Relaxed crystal structures

La2Pd2In (P4/mbm), relaxed in r2SCAN+rVV10:
{"group": "P4/mbm", "cell": {"a": 7.875, "c": 3.942}, "sites": [["La", "4g", 0.1765, 0.6765, 0], ["Pd", "4h", 0.3721, 0.8721, 0.5], ["In", "2b", 0, 0, 0.5]]}

LaPtIn (P-62m), relaxed in r2SCAN+rVV10:
{"group": "P-62m", "cell": {"a": 7.73, "c": 4.113}, "sites": [["La", "3f", 0.4136, 0, 0], ["Pt", "1a", 0, 0, 0], ["Pt", "2d", "1/3", "2/3", 0.5], ["In", "3g", 0.7532, 0, 0.5]]}

La3InC (Pm-3m), relaxed in r2SCAN+rVV10:
{"group": "Pm-3m", "cell": {"a": 5.228}, "sites": [["La", "3c", 0, 0.5, 0.5], ["In", "1a", 0, 0, 0], ["C", "1b", 0.5, 0.5, 0.5]]}

La2Rh2In (P4/mbm), relaxed in r2SCAN+rVV10:
{"group": "P4/mbm", "cell": {"a": 7.63, "c": 3.954}, "sites": [["La", "4g", 0.1702, 0.6702, 0], ["Rh", "4h", 0.3642, 0.8642, 0.5], ["In", "2b", 0, 0, 0.5]]}

La2Cu2In (P4/mbm), relaxed in r2SCAN+rVV10:
{"group": "P4/mbm", "cell": {"a": 7.784, "c": 3.938}, "sites": [["La", "4g", 0.1786, 0.6786, 0], ["Cu", "4h", 0.3842, 0.8842, 0.5], ["In", "2b", 0, 0, 0.5]]}

La2Ni2In (Pbam), relaxed in r2SCAN+rVV10:
{"group": "Pbam", "cell": {"a": 7.566, "b": 15.352, "c": 3.869}, "sites": [["La", "4g", 0.1091, 0.216, 0], ["La", "4g", 0.2446, 0.9641, 0], ["Ni", "4h", 0.056, 0.0748, 0.5], ["Ni", "4h", 0.1934, 0.8179, 0.5], ["In", "4h", 0.0736, 0.6282, 0.5]]}

La5In3Br (P63/mcm), relaxed in r2SCAN+rVV10:
{"group": "P6_3/mcm", "cell": {"a": 9.758, "c": 6.926}, "sites": [["La", "4d", "1/3", "2/3", 0], ["La", "6g", 0.2672, 0, 0.25], ["In", "6g", 0.6109, 0, 0.25], ["Br", "2b", 0, 0, 0]]}

LaNiIn (P-62m), relaxed in r2SCAN+rVV10:
{"group": "P-62m", "cell": {"a": 7.54, "c": 4.022}, "sites": [["La", "3f", 0.4178, 0, 0], ["Ni", "1a", 0, 0, 0], ["Ni", "2d", "1/3", "2/3", 0.5], ["In", "3g", 0.7593, 0, 0.5]]}

LaAuIn (P-62m), relaxed in r2SCAN+rVV10:
{"group": "P-62m", "cell": {"a": 7.782, "c": 4.291}, "sites": [["La", "3f", 0.4147, 0, 0], ["Au", "1a", 0, 0, 0], ["Au", "2d", "1/3", "2/3", 0.5], ["In", "3g", 0.7546, 0, 0.5]]}

La2Ni2In (P4/mbm), relaxed in r2SCAN+rVV10:
{"group": "P4/mbm", "cell": {"a": 7.567, "c": 3.869}, "sites": [["La", "4g", 0.1773, 0.6773, 0], ["Ni", "4h", 0.3821, 0.8821, 0.5], ["In", "2b", 0, 0, 0.5]]}
